Relaxed crystal structures

Rb3Li3Sb2 (R-3m), relaxed in r2SCAN+rVV10:
{"group": "R-3m", "cell": {"a": 6.431, "c": 23.891}, "sites": [["Rb", "3a", 0, 0, 0], ["Rb", "6c", 0, 0, 0.4002], ["Li", "9d", 0.5, 0, 0.5], ["Sb", "6c", 0, 0, 0.2474]]}

Rb3Sb (P63/mmc), relaxed in r2SCAN+rVV10:
{"group": "P6_3/mmc", "cell": {"a": 6.306, "c": 11.125}, "sites": [["Rb", "2b", 0, 0, 0.25], ["Rb", "4f", "1/3", "2/3", 0.5837], ["Sb", "2c", "1/3", "2/3", 0.25]]}

Cs3Sb (Fm-3m), relaxed in r2SCAN+rVV10:
{"group": "Fm-3m", "cell": {"a": 9.083}, "sites": [["Sb", "4a", 0, 0, 0], ["Cs", "4b", 0.5, 0.5, 0.5], ["Cs", "8c", 0.25, 0.25, 0.25]]}

Cs7SbTe (F-43m), relaxed in r2SCAN+rVV10:
{"group": "F-43m", "cell": {"a": 15.103}, "sites": [["Sb", "4a", 0, 0, 0], ["Te", "4b", 0.5, 0.5, 0.5], ["Cs", "24f", 0.2495, 0, 0], ["Cs", "4c", 0.25, 0.25, 0.25]]}

Cs3Sb (Pm-3m), relaxed in r2SCAN+rVV10:
{"group": "Pm-3m", "cell": {"a": 7.573}, "sites": [["Sb", "1a", 0, 0, 0], ["Cs", "3d", 0.5, 0, 0]]}

Cs3Sb (P63/m), relaxed in r2SCAN+rVV10:
{"group": "P6_3/m", "cell": {"a": 9.355, "c": 6.164}, "sites": [["Sb", "2c", "1/3", "2/3", 0.25], ["Cs", "6h", 0.3898, 0.286, 0.25]]}

Cs3Sb (P63/mmc), relaxed in r2SCAN+rVV10:
{"group": "P6_3/mmc", "cell": {"a": 6.548, "c": 11.599}, "sites": [["Cs", "2b", 0, 0, 0.25], ["Cs", "4f", "1/3", "2/3", 0.5843], ["Sb", "2c", "1/3", "2/3", 0.25]]}

Cs6AuSbTe (Imm2), relaxed in r2SCAN+rVV10:
{"group": "Imm2", "cell": {"a": 6.309, "b": 8.678, "c": 18.434}, "sites": [["Sb", "2a", 0, 0, 0], ["Te", "2a", 0, 0, 0.3243], ["Au", "2a", 0, 0, 0.665], ["Cs", "4d", 0, 0.2575, 0.1613], ["Cs", "4d", 0, 0.2496, 0.4964], ["Cs", "4d", 0, 0.2504, 0.8306]]}

Cs6AgSbTe (Imm2), relaxed in r2SCAN+rVV10:
{"group": "Imm2", "cell": {"a": 6.379, "b": 8.81, "c": 18.659}, "sites": [["Sb", "2a", 0, 0, 0], ["Te", "2a", 0, 0, 0.3262], ["Ag", "2a", 0, 0, 0.6659], ["Cs", "4d", 0, 0.2484, 0.1621], ["Cs", "4d", 0, 0.2554, 0.4938], ["Cs", "4d", 0, 0.2559, 0.8354]]}

Cs6AuSbPo (Imm2), relaxed in r2SCAN+rVV10:
{"group": "Imm2", "cell": {"a": 6.35, "b": 8.741, "c": 18.585}, "sites": [["Sb", "2a", 0, 0, 0], ["Po", "2a", 0, 0, 0.324], ["Au", "2a", 0, 0, 0.6639], ["Cs", "4d", 0, 0.259, 0.1588], ["Cs", "4d", 0, 0.2525, 0.4977], ["Cs", "4d", 0, 0.2448, 0.8305]]}

Cs6NaSbTe (Imm2), relaxed in r2SCAN:
{"group": "Imm2", "cell": {"a": 6.649, "b": 9.63, "c": 19.251}, "sites": [["Sb", "2a", 0, 0, 0], ["Te", "2a", 0, 0, 0.3363], ["Na", "2a", 0, 0, 0.6702], ["Cs", "4d", 0, 0.2131, 0.1664], ["Cs", "4d", 0, 0.2805, 0.4858], ["Cs", "4d", 0, 0.2759, 0.8538]]}

Cs6NaSbTe (P-6), relaxed in r2SCAN:
{"group": "P-6", "cell": {"a": 10.372, "c": 5.909}, "sites": [["Cs", "3j", 0.0843, 0.4345, 0], ["Cs", "3k", 0.3891, 0.3034, 0.5], ["Na", "1a", 0, 0, 0], ["Sb", "1d", "1/3", "2/3", 0.5], ["Te", "1e", "2/3", "1/3", 0]]}

Rb6NaSbTe (Imm2), relaxed in r2SCAN:
{"group": "Imm2", "cell": {"a": 6.347, "b": 9.191, "c": 18.508}, "sites": [["Sb", "2a", 0, 0, 0], ["Te", "2a", 0, 0, 0.3367], ["Na", "2a", 0, 0, 0.6701], ["Rb", "4d", 0, 0.2118, 0.1668], ["Rb", "4d", 0, 0.2812, 0.4862], ["Rb", "4d", 0, 0.2746, 0.8541]]}

Cs6NaSbPo (P-6), relaxed in r2SCAN+rVV10:
{"group": "P-6", "cell": {"a": 10.304, "c": 5.882}, "sites": [["Cs", "3j", 0.0873, 0.4333, 0], ["Cs", "3k", 0.3839, 0.3031, 0.5], ["Na", "1a", 0, 0, 0], ["Sb", "1d", "1/3", "2/3", 0.5], ["Po", "1e", "2/3", "1/3", 0]]}

Cs6AgSbTe (P-6), relaxed in r2SCAN+rVV10:
{"group": "P-6", "cell": {"a": 9.646, "c": 5.827}, "sites": [["Cs", "3j", 0.0887, 0.4095, 0], ["Cs", "3k", 0.3593, 0.2684, 0.5], ["Ag", "1a", 0, 0, 0], ["Sb", "1d", "1/3", "2/3", 0.5], ["Te", "1e", "2/3", "1/3", 0]]}

Cs6AuSbPo (P-6), relaxed in r2SCAN+rVV10:
{"group": "P-6", "cell": {"a": 9.534, "c": 5.856}, "sites": [["Cs", "3j", 0.0968, 0.4034, 0], ["Cs", "3k", 0.3462, 0.2571, 0.5], ["Au", "1a", 0, 0, 0], ["Sb", "1d", "1/3", "2/3", 0.5], ["Po", "1e", "2/3", "1/3", 0]]}

Cs6AuSbTe (P-6), relaxed in r2SCAN+rVV10:
{"group": "P-6", "cell": {"a": 9.486, "c": 5.811}, "sites": [["Cs", "3j", 0.0917, 0.4033, 0], ["Cs", "3k", 0.351, 0.2579, 0.5], ["Au", "1a", 0, 0, 0], ["Sb", "1d", "1/3", "2/3", 0.5], ["Te", "1e", "2/3", "1/3", 0]]}

Cs6AuSbTe (P212121), relaxed in r2SCAN+rVV10:
{"group": "P2_12_12_1", "cell": {"a": 8.616, "b": 17.803, "c": 11.388}, "sites": [["Sb", "4a", 0.2496, 0.0851, 0.3636], ["Au", "4a", 0.2192, 0.4223, 0.3483], ["Te", "4a", 0.2412, 0.7481, 0.3593], ["Cs", "4a", 0.1406, 0.0841, 0.6825], ["Cs", "4a", 0.1949, 0.4188, 0.6668], ["Cs", "4a", 0.1764, 0.7427, 0.6824], ["Cs", "4a", 0.0408, 0.083, 0.067], ["Cs", "4a", 0.0119, 0.4121, 0.0456], ["Cs", "4a", 0.0253, 0.761, 0.0672]]}

Cs6AuSbTe (P-6), relaxed in r2SCAN+rVV10:
{"group": "P-6", "cell": {"a": 9.613, "c": 5.586}, "sites": [["Cs", "3j", 0.2539, 0.002, 0], ["Cs", "3k", 0.5838, -0.0058, 0.5], ["Au", "1b", 0, 0, 0.5], ["Sb", "1c", "1/3", "2/3", 0], ["Te", "1e", "2/3", "1/3", 0]]}
